Relaxed structures from a DFT study of the aqueous oxidation of the Si-Si bond of Si(SiH3)2(OH)-SiH3 (a cluster model of silicon) by peracetic acid with HF; 3 further explicit waters, its parts already together

They can include metastable forms and fragments. Learned potentials proposed many of the starting structures.

The reactants' complex (2 C, 1 F, 21 H, 7 O and 4 Si atoms, singlet), relaxed in B3LYP-D4 in a continuum of water:
35
pbc="F F F"
O -0.974 -0.063 -1.566
Si -1.211 1.533 -1.111
Si -3.02 2.415 -2.334
Si 0.683 2.859 -1.549
Si -1.761 1.667 1.176
O 1.149 -0.244 0.76
O 1.688 -0.447 2.067
C 0.845 -1.105 2.891
C 1.401 -1.162 4.28
O -0.223 -1.564 2.538
F 0.248 -3.854 -0.708
O -1.245 -2.176 0.068
O 1.171 -0.741 -2.97
O 2.248 -2.069 -0.805
H -0.177 -0.279 -2.132
H -2.762 2.343 -3.799
H -3.234 3.841 -1.965
H -4.276 1.668 -2.052
H 1.002 2.876 -3.003
H 0.386 4.253 -1.12
H 1.882 2.382 -0.813
H -2.564 2.904 1.38
H -0.575 1.737 2.066
H -2.595 0.504 1.579
H 1.624 -0.946 0.218
H 1.256 -2.176 4.678
H 2.461 -0.882 4.311
H 0.822 -0.46 4.901
H -0.437 -3.112 -0.369
H -1.177 -1.393 -0.543
H -0.866 -1.868 0.927
H 1.712 -1.182 -2.275
H 1.717 -0.012 -3.302
H 1.653 -2.854 -0.77
H 3.149 -2.392 -0.656

The products' complex (2 C, 1 F, 21 H, 7 O and 4 Si atoms, singlet), relaxed in B3LYP-D4 in a continuum of water:
35
pbc="F F F"
O 1.185 1.159 -0.088
Si 0.278 0.715 -1.407
Si 0.557 2.348 -3.085
Si 0.854 -1.45 -2.16
Si -2.696 1.571 -0.78
O -1.293 0.719 -0.916
O -1.798 -0.68 2.024
C -1.588 -1.534 1.161
C -2.676 -2.157 0.337
O -0.387 -1.996 0.887
F 1.378 0.793 4.015
O 1.668 -1.434 2.366
O 3.407 -0.242 0.543
O -0.132 1.454 2.289
H 2.023 0.667 0.116
H -0.322 2.069 -4.253
H 1.969 2.339 -3.553
H 0.242 3.711 -2.574
H 1.822 -2.118 -1.253
H 1.493 -1.332 -3.5
H -0.356 -2.298 -2.305
H -3.829 0.657 -1.044
H -2.813 2.135 0.584
H -2.699 2.673 -1.774
H 4.163 0.261 0.885
H -3.627 -1.635 0.495
H -2.781 -3.214 0.632
H -2.397 -2.137 -0.726
H 3.767 -0.807 -0.159
H 2.341 -1.073 1.746
H 1.577 -0.741 3.052
H 0.363 1.42 1.431
H 0.347 -1.658 1.509
H -0.76 0.691 2.233
H 0.72 1.122 3.27

An intermediate (2 C, 1 F, 21 H, 7 O and 4 Si atoms, singlet), relaxed in B3LYP-D4 in a continuum of water:
35
pbc="F F F"
O 0.39 1.443 -0.955
Si -0.654 0.133 -1.381
Si -1.129 1.067 -3.623
Si 0.323 -1.821 -2.258
Si -2.984 0.015 -0.947
O -0.528 -0.422 0.415
O 0.855 -0.579 0.881
C 1.058 -1.651 1.658
C -0.082 -2.563 1.962
O 2.204 -1.785 2.074
F 0.379 2.471 2.988
O 3.714 0.496 1.56
O -1.38 0.95 2.53
O 1.922 2.2 0.945
H 0.632 2.028 -1.689
H 0.045 1.745 -4.268
H -2.227 2.085 -3.671
H -1.547 0.006 -4.592
H 1.411 -1.491 -3.224
H -0.713 -2.57 -3.025
H 0.898 -2.765 -1.258
H -3.465 -0.823 0.188
H -3.517 1.39 -0.729
H -3.626 -0.506 -2.188
H -0.432 1.802 2.789
H 0.276 -3.388 2.587
H -0.515 -2.945 1.027
H -0.873 -2.004 2.482
H -2.207 1.419 2.328
H 4.335 0.332 0.832
H 2.648 1.495 1.17
H -1.133 0.443 1.702
H 3.259 -0.366 1.72
H 1.308 1.831 0.207
H 1.354 2.33 1.762
